Relaxed surfaces of GeNF (P-3m1)

Miller indices refer to the conventional cell with roughly a = 3.1 Å, c = 19.4 Å. A slab's termination, or an adsorbate's site, needn't be the most stable one. Unless it was free, the lattice is the bulk crystal's, which may come from another functional.

A (0001) slab (4 F, 4 Ge and 4 N atoms), relaxed in r2SCAN+rVV10 with the first 6 atoms held:
12
Lattice="3.0735 0 0 -1.5368 2.6617 0 0 0 31.4832" pbc="T T F"
F 1.537 0.887 12.12
Ge 1.537 0.887 13.845
N 0 1.774 14.394
N 1.537 0.887 17.089
Ge 0 1.774 17.638
F 0 1.774 19.364
F 1.537 0.887 7.177
Ge 1.537 0.887 8.887
N 0 1.774 9.42
N 1.537 0.887 22.063
Ge 0 1.774 22.596
F 0 1.774 24.306

A (0001) slab (4 F, 4 Ge and 4 N atoms), relaxed in r2SCAN+rVV10:
12
Lattice="3.0735 0 0 -1.5368 2.6617 0 0 0 31.336" pbc="T T F"
N 1.537 0.887 7.34
Ge 0 1.774 7.873
F 0 1.774 9.584
N 1.537 0.887 12.283
Ge 0 1.774 12.815
F 0 1.774 14.526
F 1.537 0.887 16.81
Ge 1.537 0.887 18.521
N 0 1.774 19.053
F 1.537 0.887 21.752
Ge 1.537 0.887 23.463
N 0 1.774 23.996

A (0001) slab (8 F, 8 Ge and 8 N atoms), relaxed in r2SCAN+rVV10 with the first 12 atoms held:
24
Lattice="3.0735 0 0 -1.5368 2.6617 0 0 0 51.6135" pbc="T T F"
N 1.537 0.887 17.089
Ge 0 1.774 17.638
F 0 1.774 19.364
N 1.537 0.887 22.249
Ge 0 1.774 22.808
F 0 1.774 24.533
F 1.537 0.887 27.08
Ge 1.537 0.887 28.805
N 0 1.774 29.365
F 1.537 0.887 32.25
Ge 1.537 0.887 33.975
N 0 1.774 34.525
F 1.537 0.887 7.188
Ge 1.537 0.887 8.898
N 0 1.774 9.431
F 1.537 0.887 12.125
Ge 1.537 0.887 13.836
N 0 1.774 14.361
N 1.537 0.887 37.252
Ge 0 1.774 37.777
F 0 1.774 39.488
N 1.537 0.887 42.182
Ge 0 1.774 42.715
F 0 1.774 44.426
